Relaxed surfaces of Pr2Rh2Cu (Cmce)

Miller indices refer to the conventional cell with roughly a = 5.7 Å, b = 9.7 Å, c = 7.7 Å. A slab's termination, or an adsorbate's site, needn't be the most stable one. Unless it was free, the lattice is the bulk crystal's, which may come from another functional.

A (112) slab (16 Cu, 32 Pr and 32 Rh atoms), relaxed in r2SCAN:
80
Lattice="5.6338 0 0 -0.942 24.9027 0 0 0 27.4612" pbc="T T F"
Cu 4.553 24.853 7.912
Rh 1.829 21.236 8.421
Rh 2.291 8.801 8.456
Pr 1.575 6.195 8.773
Pr 1.106 18.619 8.761
Pr 4.7 21.726 9.048
Rh 4.048 1.681 9.103
Pr 5.158 9.293 9.093
Rh 3.518 14.104 9.158
Pr 1.764 23.991 9.322
Cu 4.019 4.164 9.417
Pr 2.204 11.552 9.355
Cu 3.528 16.603 9.414
Pr 1.291 2.454 9.668
Pr 0.807 14.904 9.715
Rh 4.249 6.673 9.846
Rh 3.75 19.117 9.851
Rh 5.032 12.034 10.253
Rh 4.593 24.47 10.32
Cu 2.58 8.346 10.844
Cu 2.064 20.799 10.818
Rh 0.21 4.774 11.11
Rh -0.29 17.225 11.111
Pr 4.3 1.936 11.842
Rh 0.989 10.094 11.769
Pr 3.793 14.405 11.845
Rh 0.484 22.54 11.756
Pr 2.854 5.322 12.13
Pr 2.351 17.782 12.136
Cu 1.491 0.16 12.188
Cu 0.995 12.615 12.162
Pr -0.135 7.488 12.373
Pr -0.638 19.94 12.359
Rh 1.537 2.672 12.643
Pr 3.889 10.788 12.637
Rh 1.043 15.122 12.67
Pr 3.398 23.223 12.671
Rh 2.613 8.162 13.348
Rh 2.117 20.589 13.328
Cu 0.015 4.392 13.731
Cu -0.486 16.85 13.731
Rh 3.046 0.653 14.133
Rh 2.55 13.081 14.113
Rh 4.119 6.121 14.792
Pr 1.273 10.455 14.825
Rh 3.626 18.571 14.818
Pr 0.823 22.922 14.79
Pr 0.167 1.303 15.102
Pr -0.336 13.755 15.088
Pr 2.811 3.46 15.325
Cu 4.168 8.627 15.299
Pr 2.309 15.921 15.331
Cu 3.672 21.083 15.273
Pr 1.37 6.837 15.616
Pr 0.863 19.306 15.619
Rh 4.174 11.149 15.692
Rh 3.737 23.605 15.705
Rh 5.453 4.017 16.35
Rh 4.953 16.469 16.351
Cu 3.098 0.444 16.643
Cu 2.583 12.897 16.617
Rh -0.372 21.675 17.141
Rh 0.131 9.209 17.208
Rh 1.413 2.125 17.61
Rh 0.914 14.57 17.615
Pr 4.356 6.339 17.746
Pr 3.872 18.789 17.793
Cu 1.635 4.639 18.047
Cu 1.144 17.079 18.044
Pr 2.959 9.69 18.106
Pr 2.457 22.155 18.14
Rh 1.645 7.139 18.303
Pr 0.005 11.949 18.369
Rh 1.115 19.562 18.358
Pr -0.479 24.419 18.413
Pr 4.056 2.624 18.701
Pr 3.588 15.047 18.689
Rh 3.334 0.007 19.04
Rh 2.872 12.441 19.006
Cu -0.332 21.292 19.549
